Relaxed structures from a DFT study of these cases:
- an O vacancy with added N near the interface of amorphous Al2O3 on amorphous InGaZnO4
- an O vacancy near the interface of amorphous Al2O3 on amorphous InGaZnO4

They can include metastable forms and reference structures, such as a clean host or a free molecule. Learned potentials proposed many of the starting structures, and made any amorphous part.

A periodic cell (Al52Ga20In20NO157Zn20, charge +1), relaxed in HSE06:
270
Lattice="11 0 0 0 11 0 0 0 25.6374" pbc="T T T"
O 7.666 9.543 0.194
O 0.367 9.988 0.218
Ga 8.34 3.805 0.308
In 2.627 4.023 0.432
O 5.762 7.274 0.586
Zn 3.568 0.597 0.73
Zn 7.124 0.28 0.844
In 9.503 9.096 0.936
O 9.094 5.354 1.049
Ga 5.767 5.407 1.066
In 0.044 6.202 1.094
In 3.659 7.593 1.072
O 5.967 3.326 1.154
O 3.913 5.467 1.211
O 1.499 7.79 1.15
Zn 0.003 3.01 1.539
O 3.118 2.313 1.609
O 9.096 2.716 1.599
O 3.39 9.856 1.599
O 0.42 1.071 1.69
Zn 1.511 9.732 1.86
O 0.979 4.554 2.144
O 5.868 0.379 2.372
O 8.798 10.667 2.369
O 9.705 7.602 2.458
Ga 5.863 2.211 2.572
O 6.439 5.644 2.843
Zn 8.508 5.87 2.899
Ga 10.363 0.38 3.014
O 4.349 7.747 3.078
Ga 2.872 2.107 3.409
Zn 8.901 2.93 3.518
O 0.392 9.807 3.462
In 4.295 9.936 3.5
O 1.082 6.779 3.698
O 7.203 2.149 3.831
O 4.629 2.747 3.861
Ga 1.371 4.933 3.947
Ga 10.758 8.04 3.925
Zn 5.027 4.763 3.977
O 2.904 0.416 4.071
In 7.401 10.991 4.138
O 9.338 4.628 4.244
Zn 2.904 7.174 4.245
O 1.65 3.067 4.331
In 6.059 7.399 4.307
O 10.124 1.504 4.448
O 6.057 9.454 4.417
O 3.232 5.238 4.549
O 7.934 6.971 5.004
Zn 1.611 10.254 5.003
O 2.979 8.9 5.096
Ga 5.716 2.474 5.505
O 6.181 4.28 5.521
O 8.77 10.122 5.469
Zn 0.15 3.008 5.657
O 10.64 8.168 5.72
O 6.573 0.937 5.934
O 0.878 4.959 5.867
In 8.264 5.068 5.939
O 5.067 6.89 6.116
In 2.802 4.092 6.368
In 9.788 0.587 6.463
O 4.144 2.375 6.57
In 8.68 8.291 6.581
Zn 0.287 6.587 6.692
O 0.834 10.781 6.709
In 3.858 8.334 6.917
O 9.749 2.638 7.016
Zn 2.746 0.985 7.106
O 1.504 2.58 7.165
O 4.156 10.43 7.278
Zn 5.642 5.435 7.379
O 9.409 6.35 7.358
O 1.742 7.733 7.585
In 6.367 10.859 7.659
O 7.45 4.464 7.763
O 7.071 8.859 7.808
Ga 0.825 9.344 7.896
O 3.996 4.532 8.01
O 8.443 0.456 8.118
In 8.086 2.583 8.492
Ga 4.409 2.747 8.56
O 10.133 9.072 8.616
O 6.079 1.919 8.654
In 0.244 3.027 8.794
Zn 8.577 5.527 8.995
O 4.192 8.353 9.011
O 3.325 1.194 9.104
Ga 3.883 10.25 9.169
O 5.909 6.131 9.275
O 1.975 9.788 9.335
O 10.96 1.102 9.533
O 9.443 3.802 9.626
Zn 2.248 7.609 9.565
In 6.284 8.159 9.629
O 5.689 10.406 9.78
O 1.66 3.882 10.018
In 9.356 10.931 9.952
Zn 1.658 0.522 10.138
Ga 9.983 7.905 10.112
O 8.324 7.058 10.213
Ga 4.681 5.303 10.349
O 4.496 3.443 10.378
O 0.478 6.917 10.368
Zn 6.131 1.255 10.56
O 8.084 1.503 10.573
O 3.202 6.432 10.755
Ga 2.851 3.006 11.203
O 9.73 9.371 11.273
In 1.162 5.303 11.588
O 2.167 1.391 11.735
In 9.195 2.835 11.715
Zn 7.528 6.242 11.947
O 5.86 8.485 11.946
O 3.348 9.346 11.886
O 5.425 5.926 12.024
Ga 4.196 7.513 11.983
O 5.225 1.211 12.241
O 10.954 3.635 12.263
O 8.102 4.491 12.404
Zn 4.965 10.325 12.409
O 2.809 4.247 12.526
O 10.1 1.069 12.804
Ga 0.928 1.218 13.075
Ga 9.756 8.918 13.061
O 8.262 7.732 13.199
Zn 4.326 4.905 13.422
O 0.505 8.252 13.413
Ga 2.254 9.088 13.362
O 3.252 7.317 13.528
O 0.548 5.573 13.617
Ga 5.88 2.029 13.711
O 7.727 2.15 13.79
Ga 6.645 8.402 13.752
O 5.838 3.838 14.05
O 1.476 10.7 13.973
Al 0.06 3.944 14.056
Al 7.737 4.009 14.058
O 6.204 10.144 14.091
O 0.995 2.47 14.364
Al 0.614 6.938 14.616
O 9.442 9.92 14.553
In 9.265 1.064 14.783
O 9.427 3.721 14.841
O 7.47 5.503 15.079
O 5.742 7.543 15.237
O 3.05 9.171 15.151
Al 3.596 7.449 15.34
O 5.285 1.415 15.395
O 4.086 5.651 15.386
O 10.16 7.19 15.556
O 1.919 6.728 15.74
Al 1.878 10.363 15.722
Al 6.162 10.895 15.682
Al 5.804 5.608 15.809
O 3.046 3.366 15.912
O 0.628 4.226 16.046
Al 9.783 8.922 15.958
Al 1.395 2.475 16.11
Al 2.382 5.006 16.105
Al 8.624 6.447 16.069
O 7.802 0.297 16.234
O 2.21 0.934 16.348
O 8.186 8.206 16.401
O 10.524 1.842 16.541
Al 4.57 2.705 16.455
O 0.368 9.589 16.451
Al 9.849 3.564 16.66
O 5.732 4.039 16.808
O 5.514 9.703 16.809
Al 6.496 8.165 16.935
O 8.974 5.126 17.223
O 8.105 2.786 17.275
O 3.896 7.612 17.293
O 6.666 6.318 17.372
Al 7.293 4.299 17.6
O 2.637 10.056 17.71
Al 7.894 1.122 17.795
Al 4.142 9.265 17.818
O 2.333 5.211 17.879
O 4.27 1.838 17.957
O 1.53 2.535 18.08
Al 2.581 0.98 18.169
Al 0.886 9.498 18.167
Al 2.68 6.844 18.348
O 10.374 3.552 18.529
Al 10.867 1.749 18.614
O 6.509 0.488 18.705
O 1.27 7.833 18.694
O 6.714 8.418 18.73
O 0.846 0.169 18.836
O 9.291 0.796 18.824
Al 1.185 4.2 18.805
O 10.179 9.061 18.809
Al 7.203 6.721 19.14
O 7.455 4.661 19.333
Al 9.419 4.941 19.321
O 8.955 6.723 19.356
Al 5.098 1.444 19.486
Al 10.623 7.426 19.512
O 0.2 5.628 19.594
O 4.49 9.296 19.589
Al 9.405 10.308 19.782
O 3.264 0.82 19.924
O 3.539 6.638 19.881
Al 6.367 9.878 19.854
O 2.164 4.031 20.331
O 0.485 1.911 20.44
O 5.997 6.328 20.387
O 5.946 2.73 20.517
O 7.957 10 20.645
Al 0.992 0.186 20.705
Al 4.832 7.699 20.679
Al 6.162 4.556 20.779
O 5.503 0.283 20.874
O 2.025 9.684 20.861
Al 3.745 10.395 20.939
O 9.582 4.545 21.049
Al 3.028 5.401 21.022
O 10.425 10.491 21.145
O 10.864 7.549 21.305
O 6.041 8.793 21.404
Al 1.456 2.879 21.476
Al 0.072 5.569 21.63
Al 6.587 1.448 21.809
O 4.46 4.619 21.77
Al 1.68 8.11 21.755
O 1.8 6.259 21.923
O 3.579 8.135 21.981
O 8.227 2.122 22.244
Al 8.727 3.849 22.342
O 7.161 4.693 22.328
Al 7.509 9.296 22.311
O 1.055 0.448 22.547
O 2.814 2.373 22.526
O 0.589 3.941 22.522
O 3.857 10.805 22.788
Al 4.248 3.286 22.915
Al 10.59 10.351 22.893
O 9.182 9.09 23.028
O 6.97 10.95 23.021
O 5.584 2.133 23.158
O 10.173 5.889 23.217
Al 2.519 0.808 23.324
Al 10.207 7.648 23.284
O 0.754 8.787 23.291
O 5.593 7.016 23.407
Al 6.855 5.789 23.647
N 7.076 7.621 23.582
Al 4.21 8.244 23.588
Al 5.36 0.018 23.794
Al 8.712 1.68 23.913
O 9.295 3.521 24.076
O 10.034 0.56 24.215
Al 0.074 4.184 24.176
O 5.242 9.371 24.459
O 4.221 3.575 24.652
O 2.902 8.049 24.716
O 2.185 0.64 24.99
Al 5.728 2.6 25.096
O 6.852 4.834 25.117
Al 1.159 8.456 25.086
O 7.523 1.994 25.185
O 0.528 2.722 25.242
O 1.126 5.218 25.16
O 10.432 7.695 25.156
Al 6.537 8.417 25.188
O 5.207 0.885 25.343
Al 0.478 0.878 25.486

A periodic cell (Al52Ga20In20NO157Zn20, net moment 1 μB), relaxed in HSE06:
270
Lattice="11 0 0 0 11 0 0 0 25.6374" pbc="T T T"
O 0.267 9.922 0.229
Ga 8.294 3.77 0.289
O 7.552 9.502 0.278
In 2.573 3.949 0.471
Zn 6.911 0.271 0.671
Zn 3.541 0.556 0.669
O 5.666 7.193 0.651
O 8.957 5.357 1.048
In 9.403 9.089 1.04
Ga 5.667 5.305 1.071
In 10.949 6.146 1.147
In 3.559 7.517 1.072
O 1.393 7.723 1.123
O 5.826 3.227 1.17
O 3.816 5.393 1.282
O 3.049 2.22 1.633
O 9.067 2.713 1.608
Zn 10.978 2.9 1.609
O 3.337 9.821 1.581
O 0.378 0.973 1.72
Zn 1.46 9.656 1.825
O 0.896 4.488 2.188
O 5.8 0.304 2.332
O 9.654 7.542 2.511
O 8.81 10.575 2.491
Ga 5.805 2.123 2.575
O 6.369 5.57 2.854
Zn 8.431 5.805 2.917
Ga 10.373 0.301 3.088
O 4.283 7.708 3.077
Ga 2.841 2.03 3.433
Zn 8.85 2.867 3.52
O 0.41 9.731 3.49
In 4.267 9.888 3.463
O 1.063 6.724 3.712
O 7.161 2.063 3.82
O 4.595 2.676 3.885
Ga 10.742 7.982 3.946
Zn 4.989 4.685 3.987
Ga 1.343 4.88 3.968
O 2.899 0.355 4.123
In 7.379 10.916 4.131
O 9.288 4.566 4.253
Zn 2.878 7.124 4.277
In 6.006 7.338 4.286
O 1.639 3.014 4.364
O 6.024 9.395 4.401
O 10.114 1.466 4.486
O 3.204 5.188 4.57
O 7.883 6.917 5.008
Zn 1.608 10.186 5.036
O 2.97 8.839 5.132
Ga 5.698 2.411 5.51
O 6.163 4.215 5.531
O 8.741 10.082 5.507
Zn 0.13 2.96 5.678
O 10.616 8.121 5.739
O 6.564 0.881 5.94
O 0.849 4.916 5.887
In 8.235 5.021 5.95
O 5.049 6.847 6.123
In 2.783 4.045 6.377
In 9.767 0.545 6.492
O 4.133 2.331 6.589
In 8.645 8.239 6.569
Zn 0.271 6.552 6.716
O 0.818 10.744 6.729
In 3.866 8.306 6.937
O 9.733 2.602 7.041
Zn 2.74 0.947 7.119
O 1.492 2.542 7.191
O 4.151 10.401 7.301
Zn 5.628 5.404 7.384
O 9.384 6.318 7.365
O 1.725 7.704 7.613
In 6.368 10.828 7.673
O 7.432 4.439 7.782
O 7.054 8.823 7.81
Ga 0.817 9.318 7.925
O 3.984 4.503 8.007
O 8.436 0.427 8.154
In 8.088 2.564 8.511
Ga 4.412 2.726 8.561
O 6.082 1.898 8.657
O 10.133 9.068 8.659
In 0.243 3.025 8.817
Zn 8.556 5.518 9.01
O 4.196 8.334 9.029
O 3.334 1.175 9.119
Ga 3.886 10.229 9.194
O 5.914 6.117 9.276
O 1.976 9.777 9.353
O 10.966 1.101 9.56
O 9.438 3.798 9.636
Zn 2.252 7.601 9.581
In 6.294 8.144 9.645
O 5.699 10.389 9.789
O 1.665 3.903 10.02
In 9.368 10.926 9.988
Zn 1.669 0.519 10.149
O 8.326 7.06 10.226
Ga 9.985 7.91 10.155
O 4.514 3.442 10.374
Ga 4.697 5.299 10.368
O 0.485 6.929 10.402
Zn 6.139 1.244 10.558
O 8.092 1.502 10.593
O 3.217 6.434 10.767
Ga 2.865 3.028 11.192
O 9.744 9.376 11.317
In 1.194 5.331 11.61
O 2.182 1.421 11.725
In 9.196 2.842 11.738
O 3.383 9.362 11.864
O 5.443 5.934 12.029
Zn 7.543 6.267 11.972
Ga 4.225 7.52 11.988
O 5.894 8.486 11.954
O 5.259 1.216 12.244
O 10.945 3.696 12.258
O 8.117 4.514 12.402
Zn 4.994 10.331 12.419
O 2.843 4.268 12.516
O 10.136 1.095 12.805
Ga 0.959 1.269 13.079
Ga 9.795 8.931 13.114
O 8.298 7.75 13.215
Zn 4.357 4.9 13.441
O 0.546 8.273 13.437
Ga 2.289 9.109 13.35
O 3.273 7.351 13.525
Ga 5.939 2.036 13.703
O 0.602 5.608 13.658
O 7.79 2.18 13.79
Ga 6.687 8.43 13.765
O 1.541 10.748 13.935
O 5.877 3.839 14.027
Al 0.061 3.993 14.04
Al 7.761 4.052 14.065
O 6.245 10.178 14.079
O 1.028 2.549 14.347
O 9.491 9.93 14.603
Al 0.656 6.976 14.665
In 9.307 1.061 14.797
O 9.456 3.815 14.846
O 7.479 5.569 15.046
O 3.115 9.223 15.123
O 5.752 7.598 15.225
Al 3.654 7.5 15.337
O 5.322 1.444 15.384
O 4.138 5.692 15.359
O 10.207 7.228 15.615
Al 1.955 10.431 15.676
Al 6.188 10.923 15.678
Al 5.84 5.674 15.828
O 1.985 6.767 15.758
O 3.086 3.401 15.858
Al 1.418 2.525 16.099
Al 2.465 5.046 16.107
Al 8.645 6.483 16.066
Al 9.838 8.964 16.058
O 7.827 0.307 16.223
O 0.682 4.264 16.15
O 2.249 0.996 16.325
Al 4.605 2.751 16.43
O 8.198 8.239 16.373
O 0.47 9.654 16.387
O 10.54 1.87 16.457
Al 9.843 3.573 16.666
O 5.758 4.09 16.784
O 5.539 9.741 16.8
Al 6.518 8.207 16.932
O 8.088 2.796 17.239
O 8.938 5.134 17.202
O 3.972 7.658 17.3
O 6.667 6.38 17.363
Al 7.298 4.308 17.619
O 2.732 10.152 17.7
Al 7.904 1.144 17.776
O 4.3 1.92 17.941
O 2.539 5.212 17.876
Al 4.198 9.304 17.85
O 1.544 2.571 18.076
Al 0.988 9.571 18.097
Al 2.637 1.044 18.156
Al 2.746 6.876 18.344
O 10.322 3.503 18.505
O 6.492 0.523 18.649
Al 10.893 1.785 18.646
Al 1.149 4.305 18.616
O 1.381 7.937 18.575
O 10.199 9.083 18.58
O 9.332 0.804 18.75
O 6.74 8.483 18.715
O 0.874 0.199 18.834
O 0.115 5.742 18.89
Al 7.208 6.773 19.144
Al 9.46 5.038 19.214
O 7.469 4.727 19.328
O 8.943 6.822 19.334
Al 10.697 7.428 19.283
Al 5.12 1.488 19.478
O 4.561 9.336 19.634
Al 9.486 10.299 19.656
Al 6.386 9.958 19.788
O 3.345 0.861 19.894
O 3.477 6.741 19.953
O 1.867 4.254 20.338
O 5.959 6.374 20.348
O 0.455 1.908 20.449
O 5.993 2.782 20.448
O 7.996 10.168 20.502
Al 0.976 0.195 20.718
Al 4.862 7.755 20.745
Al 6.157 4.603 20.769
O 2.053 9.747 20.844
O 5.577 0.335 20.885
O 9.772 4.699 20.947
Al 2.963 5.467 21.047
O 0.112 7.457 21.008
Al 3.751 10.436 20.956
O 10.441 10.379 21.086
Al 1.313 2.995 21.461
O 6.218 8.764 21.463
O 4.38 4.544 21.612
Al 6.601 1.652 21.812
Al 0.091 5.752 21.797
Al 1.661 8.165 21.766
O 3.626 8.286 21.995
O 1.853 6.285 22.146
Al 7.599 9.62 22.129
O 8.263 2.332 22.242
O 7.175 4.823 22.287
Al 8.864 4.189 22.382
O 1.003 0.458 22.533
O 2.699 2.441 22.482
O 0.471 3.97 22.628
O 3.865 10.932 22.759
Al 4.146 3.35 22.897
Al 10.61 10.247 22.867
O 6.996 0.1 23.009
O 9.069 9.077 22.972
O 5.609 2.382 23.121
O 9.864 5.918 23.101
Al 2.468 0.852 23.301
O 0.753 8.846 23.271
O 4.986 6.433 23.537
Al 4.145 7.923 23.623
Al 6.526 5.728 23.678
Al 9.364 7.463 23.73
Al 5.352 10.841 23.728
Al 8.696 1.724 23.862
O 9.99 0.534 24.175
O 9.304 3.547 24.184
N 7.602 7.148 24.203
O 5.361 9.134 24.249
Al 0.089 3.955 24.31
O 4.054 3.474 24.663
O 2.832 8.06 24.759
O 2.136 0.55 24.961
Al 5.707 2.652 25.015
Al 1.051 8.407 25.012
O 6.663 4.606 25.092
O 5.19 0.819 25.216
O 7.5 1.968 25.173
O 0.999 5.136 25.222
O 10.294 7.672 25.231
Al 6.538 8.255 25.243
O 0.557 2.584 25.322
Al 0.429 0.755 25.488

A periodic cell (Al52Ga20In20NO157Zn20, charge -1), relaxed in HSE06:
270
Lattice="11 0 0 0 11 0 0 0 25.6374" pbc="T T T"
O 0.266 9.939 0.25
Ga 8.275 3.822 0.283
O 7.537 9.514 0.271
In 2.603 3.982 0.46
Zn 6.894 0.269 0.636
O 5.709 7.246 0.613
Zn 3.527 0.569 0.662
Ga 5.716 5.377 1.002
In 3.597 7.544 1.045
In 9.388 9.101 1.012
O 5.885 3.252 1.128
O 9.008 5.365 1.082
In 10.967 6.173 1.138
O 1.397 7.742 1.15
O 3.863 5.414 1.282
O 3.076 2.244 1.627
O 9.058 2.731 1.588
Zn 10.969 2.943 1.591
O 3.334 9.846 1.589
O 0.391 1.015 1.728
Zn 1.458 9.649 1.827
O 0.915 4.51 2.193
O 5.819 0.33 2.339
Ga 5.825 2.157 2.541
O 9.648 7.582 2.523
O 8.82 10.592 2.494
O 6.389 5.609 2.831
Zn 8.45 5.841 2.917
Ga 10.381 0.325 3.076
O 4.295 7.735 3.064
Ga 2.858 2.053 3.42
Zn 8.854 2.896 3.494
O 0.42 9.763 3.505
In 4.284 9.916 3.451
O 1.054 6.747 3.742
O 7.161 2.101 3.818
O 4.613 2.71 3.858
Zn 4.993 4.717 3.93
Ga 10.738 8.018 3.949
Ga 1.351 4.901 3.967
O 2.928 0.388 4.141
In 7.384 10.939 4.109
Zn 2.879 7.152 4.244
O 9.3 4.579 4.259
In 6.017 7.357 4.264
O 1.669 3.034 4.374
O 6.031 9.415 4.406
O 10.12 1.488 4.484
O 3.215 5.215 4.559
O 7.889 6.934 5.006
Zn 1.626 10.216 5.029
O 2.976 8.857 5.125
Ga 5.722 2.44 5.476
O 6.16 4.252 5.512
O 8.733 10.096 5.503
Zn 0.136 2.973 5.666
O 10.616 8.144 5.749
O 6.586 0.911 5.934
O 0.858 4.922 5.889
In 8.23 5.036 5.94
O 5.07 6.869 6.115
In 2.8 4.046 6.352
In 9.771 0.555 6.477
O 4.159 2.344 6.574
In 8.643 8.252 6.562
Zn 0.271 6.56 6.7
O 0.821 10.753 6.725
In 3.871 8.312 6.921
O 9.753 2.606 7.049
Zn 2.761 0.96 7.096
O 1.509 2.547 7.182
O 4.164 10.411 7.286
Zn 5.628 5.41 7.363
O 9.383 6.327 7.361
O 1.728 7.707 7.608
In 6.377 10.84 7.656
O 7.436 4.435 7.773
O 7.063 8.836 7.814
Ga 0.82 9.322 7.912
O 3.988 4.508 7.997
O 8.446 0.433 8.148
In 8.096 2.566 8.511
Ga 4.42 2.732 8.551
O 6.088 1.902 8.663
O 10.142 9.074 8.666
In 0.249 3.022 8.804
Zn 8.56 5.516 9.002
O 4.198 8.339 9.014
O 3.34 1.179 9.105
Ga 3.892 10.235 9.175
O 5.916 6.121 9.263
O 1.983 9.781 9.342
O 10.973 1.106 9.566
O 9.444 3.8 9.637
Zn 2.253 7.6 9.573
In 6.292 8.147 9.64
O 5.701 10.39 9.779
O 1.655 3.902 10.025
In 9.378 10.922 9.981
Zn 1.679 0.522 10.142
O 8.329 7.056 10.223
Ga 9.987 7.908 10.154
O 4.504 3.445 10.368
Ga 4.698 5.302 10.355
O 0.486 6.925 10.402
Zn 6.146 1.234 10.558
O 8.099 1.496 10.591
O 3.223 6.436 10.756
Ga 2.858 3.03 11.196
O 9.746 9.372 11.317
In 1.17 5.319 11.619
O 2.185 1.416 11.726
In 9.206 2.828 11.746
O 5.888 8.485 11.95
O 3.373 9.352 11.874
O 5.447 5.928 12.019
Zn 7.546 6.259 11.972
Ga 4.223 7.515 11.985
O 5.254 1.207 12.238
O 10.953 3.671 12.281
O 8.123 4.504 12.399
Zn 4.982 10.323 12.425
O 2.836 4.272 12.519
O 10.136 1.07 12.808
Ga 0.96 1.244 13.083
Ga 9.789 8.929 13.115
O 8.29 7.75 13.206
Zn 4.357 4.904 13.439
O 0.536 8.262 13.446
Ga 2.283 9.092 13.362
O 3.278 7.329 13.523
O 0.56 5.606 13.649
Ga 5.933 2.025 13.7
O 7.782 2.163 13.775
Ga 6.68 8.421 13.77
O 5.876 3.829 14.015
O 1.543 10.73 13.951
Al 0.07 3.977 14.079
Al 7.759 4.04 14.061
O 6.239 10.17 14.08
O 1.03 2.516 14.351
O 9.481 9.922 14.605
Al 0.633 6.961 14.673
In 9.301 1.056 14.803
O 9.441 3.766 14.849
O 7.481 5.561 15.036
O 3.112 9.2 15.121
O 5.748 7.586 15.223
Al 3.653 7.482 15.341
O 5.321 1.433 15.38
O 4.14 5.676 15.364
O 10.188 7.214 15.63
O 1.979 6.747 15.743
Al 1.962 10.407 15.705
Al 6.184 10.911 15.684
Al 5.845 5.661 15.83
O 3.09 3.389 15.862
Al 1.421 2.509 16.102
O 0.671 4.252 16.082
Al 2.457 5.029 16.103
Al 8.618 6.475 16.094
Al 9.826 8.956 16.063
O 7.822 0.294 16.231
O 2.262 0.986 16.323
Al 4.606 2.732 16.438
O 8.187 8.242 16.38
O 0.455 9.642 16.397
O 10.536 1.849 16.473
Al 9.828 3.546 16.675
O 5.766 4.072 16.78
O 5.528 9.729 16.798
Al 6.512 8.203 16.951
O 8.928 5.103 17.196
O 8.085 2.756 17.264
O 6.681 6.37 17.35
O 3.962 7.639 17.3
Al 7.298 4.269 17.634
O 2.721 10.123 17.672
Al 7.905 1.099 17.807
O 4.32 1.888 17.944
O 2.506 5.198 17.868
Al 4.194 9.288 17.862
O 1.543 2.574 18.057
Al 0.966 9.561 18.115
Al 2.633 1.032 18.158
Al 2.726 6.86 18.341
O 10.317 3.49 18.506
Al 10.881 1.762 18.647
O 1.362 7.919 18.568
O 10.192 9.079 18.617
O 6.516 0.469 18.694
Al 1.149 4.284 18.661
O 6.718 8.456 18.729
O 0.901 0.211 18.806
O 9.323 0.759 18.792
O 0.11 5.722 18.923
Al 9.452 5.021 19.237
Al 7.192 6.75 19.156
O 7.468 4.708 19.332
O 8.933 6.803 19.324
Al 10.686 7.417 19.303
Al 5.14 1.453 19.492
O 4.524 9.313 19.631
Al 9.434 10.251 19.732
O 3.337 0.853 19.891
O 3.446 6.709 19.947
Al 6.389 9.886 19.901
O 1.878 4.221 20.35
O 5.93 6.34 20.337
O 0.464 1.921 20.424
O 6.011 2.743 20.466
O 7.998 9.997 20.637
Al 0.998 0.208 20.695
Al 4.81 7.718 20.739
Al 6.149 4.571 20.789
O 2.05 9.743 20.829
O 5.558 0.306 20.898
O 9.749 4.702 20.973
O 0.094 7.461 21.029
Al 3.747 10.426 20.954
Al 2.946 5.448 21.065
O 10.48 10.408 21.074
O 6.114 8.741 21.446
Al 1.308 2.976 21.486
O 4.378 4.527 21.594
Al 6.612 1.568 21.847
Al 0.06 5.761 21.834
Al 1.655 8.171 21.782
O 3.578 8.236 22.002
O 1.825 6.263 22.15
O 8.259 2.299 22.273
O 7.16 4.821 22.297
Al 7.562 9.323 22.329
Al 8.838 4.191 22.411
O 1.013 0.522 22.505
O 2.712 2.468 22.505
O 0.456 3.964 22.634
O 3.837 10.929 22.747
Al 4.174 3.364 22.905
Al 10.646 10.277 22.857
O 9.229 9.153 23.009
O 6.946 10.976 23.035
O 5.61 2.351 23.123
O 9.846 5.917 23.151
Al 2.471 0.872 23.3
O 0.839 8.911 23.278
Al 6.572 5.902 23.622
O 4.914 6.36 23.574
Al 4.107 7.872 23.631
Al 9.285 7.491 23.735
Al 5.307 10.804 23.733
N 7.486 7.471 23.807
Al 8.732 1.743 23.893
O 10.038 0.586 24.206
O 9.31 3.553 24.203
Al 0.092 3.984 24.318
O 5.217 9.141 24.311
O 4.085 3.474 24.672
O 2.795 7.998 24.772
O 2.131 0.562 24.957
Al 5.709 2.614 24.999
Al 1.038 8.418 25.008
O 6.744 4.743 25.084
Al 6.558 8.282 25.121
O 5.171 0.814 25.22
O 7.493 1.967 25.16
O 1.022 5.16 25.221
O 10.289 7.679 25.226
O 0.587 2.622 25.335
Al 0.433 0.782 25.497
